Relaxed structures from a DFT study of the L12 Al3Sc(111) / 11.5 F atoms per nm² / L12 Al3Sc(111) junction

They can include metastable forms and reference structures, such as a clean host or a free molecule. Learned potentials proposed many of the starting structures, and made any amorphous part.

The stack (Al99F10Sc33), relaxed in r2SCAN under constraints:
142
Lattice="10.0101 0 0 -5.005 8.669 0 0 0 39" pbc="T T F"
Al 1.668 0 6.5
Sc 6.673 0 6.5
Al -0.834 1.445 6.5
Al 4.171 1.445 6.5
Sc 1.668 2.89 6.5
Al 6.673 2.89 6.5
Al -0.834 4.335 6.5
Al 4.171 4.335 6.5
Sc -3.337 5.779 6.5
Al 1.668 5.779 6.5
Al -0.834 7.224 6.5
Al 4.171 7.224 6.5
Sc 3.337 0 8.859
Al 8.342 0 8.859
Al 0.834 1.445 8.859
Al 5.839 1.445 8.859
Sc -1.668 2.89 8.859
Al 3.337 2.89 8.859
Al 0.834 4.335 8.859
Al 5.839 4.335 8.859
Al -1.668 5.779 8.859
Sc 3.337 5.779 8.859
Al -4.171 7.224 8.859
Al 0.834 7.224 8.859
Sc -0.001 0.002 11.248
Al 4.999 0.001 11.224
Al 2.502 1.439 11.228
Al 7.513 1.456 11.232
Al -0.005 2.89 11.233
Sc 5.007 2.886 11.237
Al -2.498 4.335 11.239
Al 2.505 4.336 11.226
Sc -0.001 5.778 11.235
Al 5.01 5.779 11.23
Al -2.5 7.228 11.239
Al 2.505 7.223 11.219
Al 1.653 0.011 13.637
Al -0.831 1.449 13.647
Al 4.175 1.442 13.605
Sc 1.67 2.895 13.575
Al 6.679 2.894 13.628
Al -0.844 4.344 13.637
Al 4.188 4.306 13.596
Al 1.632 5.779 13.612
Sc 6.657 5.786 13.608
Al -0.845 7.229 13.609
Al 4.189 7.264 13.62
Sc 1.675 8.659 13.555
Al 5.866 1.451 15.908
Al -1.611 5.847 15.943
Sc 3.362 5.77 15.891
Al 8.295 0.018 15.99
Al 0.807 1.442 15.994
Al 3.303 2.883 15.951
Al 0.841 4.383 15.989
Al 0.807 7.212 15.968
Sc 3.339 0.051 16.092
Al 5.847 4.322 16.051
Al -4.171 7.254 16.056
Sc -1.651 2.932 16.156
F 3.534 0.3 18.236
F -1.484 3.558 18.19
Al 2.339 6.878 18.238
Al 2.582 4.214 18.296
Al 4.952 5.677 18.309
Sc 4.671 2.081 18.416
Sc 9.749 0.203 18.562
Al 7.286 4.498 18.989
F 6.328 2.91 19.136
F -1.755 6.095 19.201
F 0.436 1.931 19.439
F -3.558 8.111 19.419
F 8.016 0.939 19.573
F 5.341 0.491 19.835
Sc -1.684 7.938 20.096
Al 1.552 2.836 20.442
Al 1.584 5.647 20.503
Al 1.937 8.516 20.481
F 2.694 1.335 20.575
Al 4.119 6.802 20.616
F -2.347 4.212 20.668
Al 4.129 4.205 20.706
Sc 7.508 4.159 22.7
Al -0.02 5.607 22.74
Sc 2.524 1.249 22.804
Al -0.003 2.663 22.787
Al 5.034 2.706 22.821
Al -2.517 7.058 22.825
Al 5.011 8.487 22.77
Al 7.529 1.269 22.863
Al 2.457 4.14 22.871
Al 5.024 5.598 22.914
Sc 2.491 7.052 22.905
Al -0.016 8.47 22.852
Al 0.819 1.273 25.185
Al 3.337 2.715 25.194
Al 8.327 2.724 25.2
Al 5.829 4.149 25.195
Sc 0.823 4.16 25.215
Al -1.686 5.597 25.187
Al 3.334 5.595 25.228
Al 0.79 7.041 25.193
Al -1.682 8.48 25.201
Al 3.341 8.52 25.193
Sc 5.827 1.26 25.256
Sc 5.829 7.047 25.257
Al 4.161 1.262 27.594
Sc 9.168 1.264 27.567
Al 1.657 2.703 27.582
Al 6.671 2.715 27.59
Al -0.849 4.15 27.588
Sc 4.161 4.149 27.564
Al 1.655 5.592 27.591
Al 6.672 5.588 27.588
Sc -0.846 7.04 27.566
Al 4.161 7.04 27.595
Al -3.342 8.49 27.592
Al 1.662 8.482 27.589
Sc 2.492 1.262 29.957
Al 7.497 1.262 29.957
Al -0.011 2.707 29.957
Al 4.994 2.707 29.957
Al 2.492 4.152 29.957
Sc 7.497 4.152 29.957
Al -0.011 5.596 29.957
Al 4.994 5.596 29.957
Al -2.513 7.041 29.957
Sc 2.492 7.041 29.957
Al -0.011 8.486 29.957
Al 4.994 8.486 29.957
Al 0.824 1.262 32.317
Sc 5.829 1.262 32.317
Al 3.326 2.707 32.317
Al 8.331 2.707 32.317
Sc 0.824 4.152 32.317
Al 5.829 4.152 32.317
Al -1.679 5.596 32.317
Al 3.326 5.596 32.317
Al 0.824 7.041 32.317
Sc 5.829 7.041 32.317
Al -1.679 8.486 32.317
Al 3.326 8.486 32.317

The stack (Al99F10Sc33), relaxed in r2SCAN under constraints:
142
Lattice="10.0101 0 0 -5.005 8.669 0 0 0 39" pbc="T T F"
Al 1.668 0 6.5
Sc 6.673 0 6.5
Al -0.834 1.445 6.5
Al 4.171 1.445 6.5
Sc 1.668 2.89 6.5
Al 6.673 2.89 6.5
Al -0.834 4.335 6.5
Al 4.171 4.335 6.5
Sc -3.337 5.779 6.5
Al 1.668 5.779 6.5
Al -0.834 7.224 6.5
Al 4.171 7.224 6.5
Sc 3.337 0 8.859
Al 8.342 0 8.859
Al 0.834 1.445 8.859
Al 5.839 1.445 8.859
Sc -1.668 2.89 8.859
Al 3.337 2.89 8.859
Al 0.834 4.335 8.859
Al 5.839 4.335 8.859
Al -1.668 5.779 8.859
Sc 3.337 5.779 8.859
Al -4.171 7.224 8.859
Al 0.834 7.224 8.859
Al 2.505 1.44 11.23
Al 7.505 1.444 11.243
Al 0.001 2.886 11.226
Sc 5.008 2.886 11.239
Al -2.494 4.329 11.219
Al 2.505 4.343 11.23
Sc -0.002 5.787 11.239
Al 4.998 5.775 11.214
Al -2.494 7.237 11.227
Al 2.494 7.229 11.231
Sc 5.003 8.664 11.246
Al 5.003 0.003 11.252
Sc 6.654 5.772 13.532
Al 1.683 0.001 13.608
Al 4.166 1.432 13.633
Al 9.179 1.437 13.615
Sc 1.672 2.904 13.576
Al 6.682 2.879 13.604
Al -0.844 4.337 13.595
Al 4.187 4.285 13.605
Al 1.655 5.77 13.608
Al 4.173 7.245 13.619
Al -0.833 7.216 13.681
Sc 1.673 8.652 13.65
Al 0.812 1.466 15.874
Al 5.859 1.597 15.922
Al -1.674 5.733 15.871
Sc 3.37 5.76 15.907
Al -4.148 7.186 15.908
Al 3.351 2.872 16.01
Al 5.876 4.302 15.988
Al 0.825 4.4 16.007
Al 8.313 0.007 16.116
Sc -1.636 2.891 16.074
Al 0.833 7.156 16.103
Sc -1.733 8.666 16.172
F -0.128 7.992 17.485
F -1.584 3.146 18.106
Sc 0.464 0.09 18.331
F 2.599 0.21 18.341
Al 2.653 4.39 18.303
Al 5.356 5.644 18.26
Al 3.065 7.016 18.379
Sc 6.603 2.99 18.835
F 5.009 1.717 19.014
F 0.556 1.828 19.446
F -1.447 6.739 19.556
Sc 4.072 0.073 19.746
F 0.965 8.139 19.759
F 7.534 1.494 19.922
Al -2.86 5.992 20.342
Al 1.582 2.935 20.383
F -2.191 4.32 20.429
F 2.845 1.574 20.548
Al 2.166 5.651 20.625
Al 4.67 7.118 20.571
Al 4.574 4.373 20.712
Al 2.454 8.572 20.661
Sc -2.031 4.276 22.705
Al -1.998 7.181 22.737
Sc 2.986 1.387 22.778
Al 0.454 2.832 22.809
Al 5.5 2.802 22.778
Al 0.468 5.72 22.78
Al -4.523 8.649 22.762
Al 0.468 8.612 22.81
Al 8.029 1.403 22.947
Al 2.959 4.245 22.899
Al 5.529 5.74 22.874
Sc 3.001 7.156 22.957
Al 1.313 1.403 25.186
Al 3.823 2.837 25.196
Al -1.205 2.867 25.218
Sc 1.314 4.289 25.227
Al 6.318 4.281 25.173
Al -1.203 5.727 25.172
Al 3.826 5.716 25.245
Sc -3.695 7.183 25.206
Al 1.276 7.172 25.205
Al -1.193 8.618 25.181
Al 3.822 8.65 25.224
Sc 6.308 1.394 25.261
Sc -0.35 1.403 27.573
Al 4.644 1.395 27.592
Al 2.149 2.838 27.586
Al 7.158 2.85 27.593
Al -0.362 4.289 27.591
Sc 4.655 4.282 27.564
Al -2.849 5.723 27.574
Al 2.146 5.734 27.594
Sc -0.363 7.178 27.555
Al 4.657 7.176 27.596
Al -2.857 8.624 27.585
Al 2.148 8.617 27.599
Sc 2.98 1.399 29.958
Al 7.985 1.399 29.958
Al 0.478 2.844 29.958
Al 5.483 2.844 29.958
Sc -2.025 4.288 29.958
Al 2.98 4.288 29.958
Al 0.478 5.733 29.958
Al 5.483 5.733 29.958
Al -2.025 7.178 29.958
Sc 2.98 7.178 29.958
Al -4.528 8.623 29.958
Al 0.478 8.623 29.958
Al 1.312 1.399 32.317
Sc 6.317 1.399 32.317
Al -1.191 2.844 32.317
Al 3.814 2.844 32.317
Sc 1.312 4.288 32.317
Al 6.317 4.288 32.317
Al -1.191 5.733 32.317
Al 3.814 5.733 32.317
Sc -3.693 7.178 32.317
Al 1.312 7.178 32.317
Al -1.191 8.623 32.317
Al 3.814 8.623 32.317

The stack (Al99F10Sc33), relaxed in r2SCAN under constraints:
142
Lattice="10.0101 0 0 -5.005 8.669 0 0 0 39" pbc="T T F"
Al 1.668 0 6.5
Sc 6.673 0 6.5
Al -0.834 1.445 6.5
Al 4.171 1.445 6.5
Sc 1.668 2.89 6.5
Al 6.673 2.89 6.5
Al -0.834 4.335 6.5
Al 4.171 4.335 6.5
Sc -3.337 5.779 6.5
Al 1.668 5.779 6.5
Al -0.834 7.224 6.5
Al 4.171 7.224 6.5
Sc 3.337 0 8.859
Al 8.342 0 8.859
Al 0.834 1.445 8.859
Al 5.839 1.445 8.859
Sc -1.668 2.89 8.859
Al 3.337 2.89 8.859
Al 0.834 4.335 8.859
Al 5.839 4.335 8.859
Al -1.668 5.779 8.859
Sc 3.337 5.779 8.859
Al -4.171 7.224 8.859
Al 0.834 7.224 8.859
Al 2.507 1.435 11.229
Al 7.506 1.447 11.216
Al -0.003 2.887 11.22
Al -2.497 4.325 11.231
Al 2.503 4.333 11.235
Sc -0.003 5.777 11.245
Al 5.01 5.777 11.234
Al -2.501 7.224 11.227
Al 2.501 7.22 11.232
Al -0.014 8.667 11.229
Sc 5.005 8.663 11.244
Sc 5.003 2.892 11.257
Sc 6.651 0.033 13.546
Al 9.173 1.438 13.588
Al 4.166 1.459 13.646
Sc 1.661 2.86 13.567
Al 6.664 2.896 13.618
Al -0.817 4.347 13.63
Sc -3.301 5.774 13.58
Al 1.652 5.786 13.639
Al -0.825 7.224 13.63
Al -3.337 8.65 13.621
Al 4.176 4.329 13.669
Al 4.176 7.223 13.657
Al 3.279 5.767 15.843
Al 0.828 1.407 15.91
Al 3.298 8.641 15.914
Al 5.817 1.452 15.992
Sc -1.646 2.852 16.008
Al 3.301 2.923 16.034
Al 5.862 4.326 16.029
Al 0.847 4.357 15.989
Al -1.612 5.742 16.037
Al 0.852 7.19 15.992
Al 5.788 7.203 16.015
Sc 3.335 0.01 16.083
F -1.489 2.689 18.145
Al 4.763 5.587 18.131
Al 2.722 7.239 18.139
F 3.387 0.174 18.205
Al 2.395 4.422 18.217
Sc -0.387 0.903 18.44
Sc 4.423 2.04 18.68
Sc 7.348 4.308 18.751
F -2.563 6.274 19.201
F 6.206 2.729 19.269
F 0.652 2.261 19.582
F -4.069 8.314 19.65
F 5.452 0.379 19.709
F -0.163 6.496 19.706
Sc -1.631 7.84 20.033
Al 7.189 0.027 20.334
Al 1.48 6.034 20.268
Al 4.64 7.188 20.338
F 3.139 1.196 20.425
F -1.765 4.066 20.506
Al 4.109 4.521 20.621
Al 1.416 3.436 20.672
Sc -2.034 4.074 22.535
Sc 2.956 1.217 22.607
Al 7.939 1.188 22.656
Al 5.447 2.688 22.701
Al 5.495 5.538 22.742
Sc 2.951 6.921 22.665
Al 0.458 5.454 22.784
Al -2.074 6.981 22.78
Al -4.555 8.409 22.79
Al 0.42 8.361 22.752
Al 0.394 2.536 22.898
Al 2.943 4.057 22.927
Al 1.29 1.18 25.132
Sc 6.275 1.179 25.147
Al -1.263 2.647 25.117
Al 3.796 2.621 25.107
Al 6.271 4.071 25.07
Al -1.241 5.517 25.092
Al 3.785 5.53 25.131
Al 1.257 6.962 25.087
Al -1.238 8.413 25.091
Al 3.775 8.429 25.066
Sc 1.271 4.075 25.21
Sc -3.738 6.964 25.187
Sc -0.406 1.183 27.476
Al 4.609 1.184 27.503
Al 2.107 2.62 27.515
Al 7.105 2.632 27.499
Al -0.415 4.073 27.514
Sc 4.605 4.075 27.479
Al -2.898 5.51 27.504
Al 2.105 5.523 27.515
Sc -0.401 6.963 27.472
Al 4.6 6.966 27.506
Al -2.897 8.409 27.514
Al 2.102 8.405 27.495
Sc 2.935 1.185 29.872
Al 7.94 1.185 29.872
Al 0.432 2.63 29.872
Al 5.437 2.63 29.872
Sc -2.07 4.075 29.872
Al 2.935 4.075 29.872
Al 0.432 5.52 29.872
Al 5.437 5.52 29.872
Al -2.07 6.964 29.872
Sc 2.935 6.964 29.872
Al -4.573 8.409 29.872
Al 0.432 8.409 29.872
Al 1.266 1.185 32.232
Sc 6.271 1.185 32.232
Al -1.236 2.63 32.232
Al 3.769 2.63 32.232
Sc 1.266 4.075 32.232
Al 6.271 4.075 32.232
Al -1.236 5.52 32.232
Al 3.769 5.52 32.232
Sc -3.739 6.964 32.232
Al 1.266 6.964 32.232
Al -1.236 8.409 32.232
Al 3.769 8.409 32.232

The stack (Al99F10Sc33), relaxed in r2SCAN under constraints:
142
Lattice="10.0101 0 0 -5.005 8.669 0 0 0 39" pbc="T T F"
Al 1.668 0 6.5
Sc 6.673 0 6.5
Al -0.834 1.445 6.5
Al 4.171 1.445 6.5
Sc 1.668 2.89 6.5
Al 6.673 2.89 6.5
Al -0.834 4.335 6.5
Al 4.171 4.335 6.5
Sc -3.337 5.779 6.5
Al 1.668 5.779 6.5
Al -0.834 7.224 6.5
Al 4.171 7.224 6.5
Sc 3.337 0 8.859
Al 8.342 0 8.859
Al 0.834 1.445 8.859
Al 5.839 1.445 8.859
Sc -1.668 2.89 8.859
Al 3.337 2.89 8.859
Al 0.834 4.335 8.859
Al 5.839 4.335 8.859
Al -1.668 5.779 8.859
Sc 3.337 5.779 8.859
Al -4.171 7.224 8.859
Al 0.834 7.224 8.859
Sc -0.001 0.001 11.237
Al 2.505 1.438 11.223
Al 7.504 1.445 11.223
Al -0.008 2.891 11.229
Sc 5.005 2.885 11.236
Al -2.496 4.33 11.236
Al 2.502 4.338 11.221
Al 5.009 5.777 11.23
Al -2.496 7.23 11.235
Al 2.499 7.221 11.226
Al -0.009 8.666 11.239
Sc 0 5.779 11.255
Al 1.68 0.011 13.597
Al 4.17 1.44 13.633
Al -0.838 1.463 13.601
Sc 1.684 2.908 13.555
Al 6.675 2.878 13.602
Al 4.182 4.304 13.602
Sc -3.329 5.774 13.59
Al 1.636 5.785 13.641
Al 4.184 7.254 13.608
Sc 1.684 8.658 13.577
Al -0.829 4.349 13.655
Al -0.828 7.233 13.661
Al 0.767 1.529 15.84
Al 5.804 1.403 15.921
Al 5.789 4.285 15.892
Sc 3.348 5.772 15.921
Al 5.815 7.216 15.891
Al 8.324 0.025 16.034
Al 3.335 2.884 16.043
Al 0.838 4.358 16.049
Sc 8.276 2.909 16.105
Al -1.657 5.8 16.072
Al 0.801 7.213 16.074
Sc 3.225 0.034 16.169
F 2.536 0.153 18.225
F 7.759 3.243 18.227
Al 5.263 5.696 18.233
Sc 0.381 0.174 18.253
Al 2.797 7.145 18.338
Al 2.839 4.354 18.423
Sc 5.723 2.582 18.506
Al -1.95 5.005 18.8
F -0.288 4.39 19.126
F 4.753 0.926 19.184
F 0.326 1.917 19.386
F -1.413 6.628 19.394
F 7.057 1.546 19.801
Sc -1.624 8.5 20.136
Al 0.853 3.431 20.157
F -3.793 8.1 20.153
F -2.351 4.526 20.473
Al 2.321 8.633 20.509
Al 2.106 5.868 20.626
Al 4.645 7.177 20.597
F 2.68 1.61 20.688
Al 4.584 4.495 20.705
Sc -2.162 4.524 22.563
Al 5.372 0.159 22.71
Sc 2.862 1.639 22.765
Al 5.387 3.029 22.814
Al 0.338 3.079 22.77
Al 0.362 5.941 22.784
Al 7.928 1.623 22.87
Al 2.876 4.51 22.91
Al 5.402 5.976 22.918
Al -2.099 7.412 22.909
Sc 2.901 7.42 22.934
Al 0.356 0.216 22.954
Al 3.709 0.164 25.193
Al 8.72 0.2 25.235
Al 1.21 1.628 25.221
Sc 6.206 1.602 25.237
Al -1.308 3.082 25.171
Al 3.724 3.061 25.197
Sc 1.21 4.504 25.231
Al 6.221 4.494 25.167
Al -1.306 5.936 25.185
Al 3.72 5.938 25.232
Al 1.154 7.388 25.177
Sc -3.8 7.399 25.301
Al 2.054 0.188 27.6
Al 7.05 0.176 27.596
Sc -0.457 1.63 27.581
Al 4.549 1.62 27.596
Al 2.045 3.066 27.597
Al 7.056 3.071 27.584
Al -0.464 4.511 27.59
Sc 4.554 4.505 27.566
Al -2.947 5.944 27.594
Al 2.043 5.954 27.591
Sc -0.458 7.4 27.568
Al 4.549 7.401 27.613
Al 0.377 0.177 29.963
Al 5.382 0.177 29.963
Sc 2.88 1.622 29.963
Al 7.885 1.622 29.963
Al 0.377 3.066 29.963
Al 5.382 3.066 29.963
Sc -2.125 4.511 29.963
Al 2.88 4.511 29.963
Al 0.377 5.956 29.963
Al 5.382 5.956 29.963
Al -2.125 7.401 29.963
Sc 2.88 7.401 29.963
Al 3.714 0.177 32.323
Al 8.719 0.177 32.323
Al 1.211 1.622 32.323
Sc 6.216 1.622 32.323
Al -1.291 3.066 32.323
Al 3.714 3.066 32.323
Sc 1.211 4.511 32.323
Al 6.216 4.511 32.323
Al -1.291 5.956 32.323
Al 3.714 5.956 32.323
Sc -3.794 7.401 32.323
Al 1.211 7.401 32.323

The stack (Al99F10Sc33), relaxed in r2SCAN under constraints:
142
Lattice="10.0101 0 0 -5.005 8.669 0 0 0 39" pbc="T T F"
Al 1.668 0 6.5
Sc 6.673 0 6.5
Al -0.834 1.445 6.5
Al 4.171 1.445 6.5
Sc 1.668 2.89 6.5
Al 6.673 2.89 6.5
Al -0.834 4.335 6.5
Al 4.171 4.335 6.5
Sc -3.337 5.779 6.5
Al 1.668 5.779 6.5
Al -0.834 7.224 6.5
Al 4.171 7.224 6.5
Sc 3.337 0 8.859
Al 8.342 0 8.859
Al 0.834 1.445 8.859
Al 5.839 1.445 8.859
Sc -1.668 2.89 8.859
Al 3.337 2.89 8.859
Al 0.834 4.335 8.859
Al 5.839 4.335 8.859
Al -1.668 5.779 8.859
Sc 3.337 5.779 8.859
Al -4.171 7.224 8.859
Al 0.834 7.224 8.859
Sc 0 0.002 11.249
Al 4.999 0 11.227
Al 2.502 1.44 11.233
Al 7.513 1.455 11.233
Al -0.003 2.888 11.236
Sc 5.006 2.884 11.241
Al -2.498 4.33 11.236
Al 2.503 4.331 11.225
Sc -0.002 5.777 11.231
Al 5.007 5.777 11.227
Al -2.501 7.227 11.234
Al 2.503 7.223 11.218
Al 1.657 0.011 13.636
Al -0.83 1.449 13.643
Al 4.183 1.447 13.631
Sc 1.679 2.893 13.597
Al 6.677 2.89 13.633
Al -0.845 4.337 13.628
Al 4.191 4.306 13.589
Al 1.63 5.777 13.6
Sc 6.657 5.787 13.595
Al -0.846 7.228 13.601
Al 4.189 7.266 13.613
Sc 1.673 8.663 13.56
Al -1.61 5.818 15.933
Sc 3.346 5.761 15.85
Al 0.808 7.198 15.939
Al 8.283 0.018 16.011
Al 0.819 1.435 16.006
Al 5.838 1.465 15.97
Al 3.321 2.868 16.042
Al 0.825 4.367 15.998
Al -4.184 7.254 16.036
Sc 3.341 0.021 16.078
Sc -1.655 2.913 16.133
Al 5.853 4.338 16.051
F 3.582 0.009 18.195
F -1.594 3.407 18.198
Al 2.401 6.98 18.166
Al 2.471 4.283 18.277
Al 4.878 5.677 18.257
Sc 9.792 0.248 18.585
Sc 4.332 1.923 18.721
Al 7.129 4.367 18.898
F 6.083 2.825 18.985
F -1.875 5.916 19.116
F 0.518 1.987 19.444
F -3.566 8.054 19.418
F 8.082 1.04 19.598
F 5.426 0.42 19.815
Sc -1.676 7.723 20.082
F 3.027 1.121 20.389
Al 1.456 5.863 20.376
Al 0.967 3.283 20.544
Al 2.021 8.59 20.475
F 7.427 4.077 20.594
Al 4.09 6.775 20.56
Al 3.821 4.175 20.686
Sc 2.468 1.249 22.552
Sc 7.429 4.122 22.631
Al -0.102 5.572 22.644
Al 4.945 8.448 22.721
Al -0.128 2.59 22.823
Al 4.954 2.696 22.774
Al -2.605 7.025 22.775
Al -0.092 8.427 22.838
Al 7.427 1.232 22.853
Al 2.357 4.119 22.888
Al 4.938 5.546 22.859
Sc 2.422 7.02 22.854
Al 0.763 1.234 25.117
Al 3.247 2.676 25.113
Al 5.742 4.116 25.139
Al -1.773 5.58 25.121
Al 0.701 7.018 25.144
Al -1.777 8.469 25.117
Al 3.266 8.493 25.14
Sc 5.744 1.231 25.219
Al 8.234 2.702 25.158
Sc 0.724 4.14 25.176
Al 3.247 5.564 25.178
Sc 5.742 7.009 25.207
Al 4.069 1.233 27.536
Sc 9.085 1.238 27.509
Al 1.574 2.67 27.526
Al 6.579 2.684 27.545
Al -0.936 4.122 27.54
Sc 4.072 4.119 27.508
Al 1.568 5.563 27.543
Al 6.585 5.56 27.533
Sc -0.936 7.012 27.51
Al 4.077 7.012 27.544
Al -3.425 8.463 27.533
Al 1.576 8.451 27.537
Sc 2.406 1.234 29.904
Al 7.411 1.234 29.904
Al -0.096 2.679 29.904
Al 4.909 2.679 29.904
Al 2.406 4.124 29.904
Sc 7.411 4.124 29.904
Al -0.096 5.569 29.904
Al 4.909 5.569 29.904
Al -2.599 7.014 29.904
Sc 2.406 7.014 29.904
Al -0.096 8.458 29.904
Al 4.909 8.458 29.904
Al 0.738 1.234 32.263
Sc 5.743 1.234 32.263
Al 3.24 2.679 32.263
Al 8.245 2.679 32.263
Sc 0.738 4.124 32.263
Al 5.743 4.124 32.263
Al -1.765 5.569 32.263
Al 3.24 5.569 32.263
Al 0.738 7.014 32.263
Sc 5.743 7.014 32.263
Al -1.765 8.458 32.263
Al 3.24 8.458 32.263

The stack (Al99F10Sc33), relaxed in r2SCAN under constraints:
142
Lattice="10.0101 0 0 -5.005 8.669 0 0 0 39" pbc="T T F"
Al 1.668 0 6.5
Sc 6.673 0 6.5
Al -0.834 1.445 6.5
Al 4.171 1.445 6.5
Sc 1.668 2.89 6.5
Al 6.673 2.89 6.5
Al -0.834 4.335 6.5
Al 4.171 4.335 6.5
Sc -3.337 5.779 6.5
Al 1.668 5.779 6.5
Al -0.834 7.224 6.5
Al 4.171 7.224 6.5
Sc 3.337 0 8.859
Al 8.342 0 8.859
Al 0.834 1.445 8.859
Al 5.839 1.445 8.859
Sc -1.668 2.89 8.859
Al 3.337 2.89 8.859
Al 0.834 4.335 8.859
Al 5.839 4.335 8.859
Al -1.668 5.779 8.859
Sc 3.337 5.779 8.859
Al -4.171 7.224 8.859
Al 0.834 7.224 8.859
Al 2.512 1.429 11.219
Al 7.505 1.449 11.222
Al -0.012 2.884 11.216
Sc 5.001 2.893 11.248
Al 2.503 4.335 11.22
Al 7.511 4.326 11.237
Al 5.017 5.778 11.241
Al -2.5 7.222 11.233
Al 2.503 7.225 11.23
Al -0.011 8.667 11.23
Sc 5.006 8.665 11.249
Sc -0.004 5.772 11.25
Sc 1.663 2.85 13.524
Sc 6.658 0.027 13.563
Al 9.17 1.446 13.602
Al 4.173 1.471 13.629
Al 6.682 2.884 13.61
Al 4.168 4.334 13.641
Sc -3.281 5.767 13.617
Al 1.666 5.785 13.624
Al -0.826 7.263 13.601
Al -3.34 8.646 13.628
Al -0.818 4.34 13.656
Al 4.196 7.226 13.656
Al 3.282 5.818 15.823
Al 0.827 1.433 15.893
Al 5.725 4.254 15.929
Al 0.895 4.354 15.876
Al 3.311 8.644 15.937
Al 5.818 1.465 15.972
Al 3.262 2.937 15.99
Al -1.572 5.863 16.012
Al 0.848 7.195 16.023
Sc 3.335 0.04 16.076
Sc -1.646 2.874 16.089
Al 5.805 7.186 16.07
F -1.771 4.793 17.52
Al 4.742 5.417 18.071
F 3.473 0.124 18.239
F 8.435 2.462 18.207
Al 2.261 4.533 18.162
Al 2.739 7.268 18.177
Sc -0.294 0.853 18.418
Sc 4.203 2.13 18.659
Sc 7.129 3.899 19.122
F 6.118 2.123 19.226
F 0.86 2.149 19.541
F -3.927 8.205 19.52
F -2.728 5.879 19.667
F -0.195 6.587 19.682
Sc -1.889 7.639 19.974
Al 1.453 6.122 20.296
Al 4.705 7.104 20.257
F 3.618 0.92 20.477
F -1.491 3.658 20.51
Al 4.237 4.484 20.52
Al 2.494 8.612 20.514
Al 1.64 3.393 20.597
Sc -1.513 3.575 22.563
Sc 3.497 0.706 22.662
Al 6.002 2.125 22.688
Al 5.977 4.978 22.672
Sc 3.473 6.441 22.681
Al -3.984 7.9 22.709
Al 0.965 7.928 22.671
Al 8.568 0.705 22.767
Al 0.966 2.077 22.834
Al 3.465 3.542 22.847
Al 0.945 5.02 22.776
Al -1.499 6.507 22.772
Al 1.822 0.676 25.111
Sc 6.831 0.672 25.135
Al 4.333 2.111 25.106
Al -0.7 2.153 25.112
Al 6.809 3.563 25.057
Al -0.707 5.016 25.093
Al 4.327 5.012 25.094
Sc -3.198 6.451 25.141
Al 1.805 6.47 25.087
Al -0.692 7.903 25.084
Al 4.334 7.914 25.072
Sc 1.816 3.588 25.176
Sc 0.145 0.681 27.462
Al 5.159 0.685 27.494
Al 2.656 2.12 27.495
Al 7.658 2.135 27.486
Al 0.138 3.574 27.498
Sc 5.152 3.574 27.462
Al -2.352 5.01 27.485
Al 2.655 5.022 27.495
Sc 0.151 6.464 27.46
Al 5.154 6.462 27.488
Al -2.35 7.91 27.485
Al 2.655 7.905 27.484
Sc 3.485 0.683 29.856
Al 8.49 0.683 29.856
Al 0.982 2.128 29.856
Al 5.987 2.128 29.856
Sc -1.52 3.573 29.856
Al 3.485 3.573 29.856
Al 0.982 5.017 29.856
Al 5.987 5.017 29.856
Al -1.52 6.462 29.856
Sc 3.485 6.462 29.856
Al -4.023 7.907 29.856
Al 0.982 7.907 29.856
Al 1.816 0.683 32.216
Sc 6.821 0.683 32.216
Al -0.686 2.128 32.216
Al 4.319 2.128 32.216
Sc 1.816 3.573 32.216
Al 6.821 3.573 32.216
Al -0.686 5.017 32.216
Al 4.319 5.017 32.216
Sc -3.189 6.462 32.216
Al 1.816 6.462 32.216
Al -0.686 7.907 32.216
Al 4.319 7.907 32.216
